Relaxed structures: P-4m2 AlInP2(001) [zincblende (100)] on P42/nmc ZrO2(001)

4 cells of AlInP2(001) on 5 of ZrO2(001), with [010] along [120]; the film is strained by +0.5% and +0.5% in the plane and −0.6% along its normal. The learned potential PET-MAD placed the film on the substrate, for up to three pairs of terminations. DFT then relaxed up to 6 Å on each side of the interface, with the rest of the substrate held and the rest of the film rigid, and the same atoms of each slab alone.

The strained slab of P-4m2 AlInP2(001) [zincblende (100)] alone (16 Al, 16 In and 32 P atoms), relaxed in r2SCAN+rVV10:
64
Lattice="3.5958 7.1917 0 -7.1917 3.5958 0 0 0 33.6" pbc="T T F"
In -0.908 4.434 6.594
In -2.706 9.827 6.593
P -1.966 2.321 6.929
P -5.246 4.749 6.928
P 0.148 6.547 6.929
P -3.763 7.715 6.928
Al -0.01 1.736 8.29
Al -3.606 3.535 8.291
Al 1.788 5.333 8.291
Al -1.809 7.131 8.291
P 0.873 3.542 9.604
P -2.692 5.325 9.604
P 2.702 7.123 9.604
P -0.924 8.936 9.604
In -4.506 6.23 11.135
In 0.888 8.028 11.135
In -0.91 4.432 11.158
In -2.708 9.826 11.157
P -1.808 2.634 12.688
P -5.404 4.432 12.688
P -0.01 6.23 12.688
P -3.606 8.028 12.688
Al -0.01 1.735 13.976
Al -3.606 3.533 13.976
Al 1.788 5.331 13.976
Al -1.808 7.129 13.976
P 0.889 3.533 15.263
P -2.707 5.331 15.263
P 2.687 7.129 15.263
P -0.909 8.926 15.263
In -0.909 4.432 16.803
In -4.505 6.23 16.803
In 0.889 8.028 16.803
In -2.707 9.825 16.803
P -1.808 2.634 18.344
P -5.404 4.432 18.344
P -0.01 6.23 18.344
P -3.606 8.028 18.344
Al -0.01 1.735 19.631
Al -3.606 3.533 19.631
Al 1.788 5.331 19.631
Al -1.808 7.129 19.631
P 0.889 3.533 20.918
P -2.707 5.331 20.918
P 2.687 7.129 20.918
P -0.909 8.926 20.918
In -0.909 4.432 22.459
In -4.505 6.23 22.459
In 0.889 8.028 22.459
In -2.707 9.825 22.459
P -1.813 2.618 23.992
P -5.394 4.446 23.995
P 0 6.244 23.995
P -3.611 8.012 23.992
Al -0.008 1.736 25.305
Al -3.6 3.533 25.305
Al 1.794 5.331 25.305
Al -1.806 7.129 25.305
P 0.585 3.688 26.653
P -2.397 5.181 26.656
P 2.997 6.979 26.656
P -1.213 9.082 26.653
In -4.507 6.222 26.95
In 0.886 8.02 26.95
